Relaxed structures: Ba2CuS3

In Ba2CuS3, every Ba atom was replaced by Ca, Sr or Pb. Each began in the structure of Ba2CuS3, and the atoms and the lattice relaxed within its symmetry.

Sr2CuS3 (P-6), held on the lattice of Ba2CuS3, spin-polarized, relaxed in PBE (VASP):
{"group": "P-6", "cell": {"a": 7.253, "c": 4.684}, "sites": [["Cu", "1b", 0, 0, 0.5], ["S", "3k", 0.0681, 0.3414, 0.5], ["Sr", "1c", "1/3", "2/3", 0], ["Sr", "1f", "2/3", "1/3", 0.5]]}
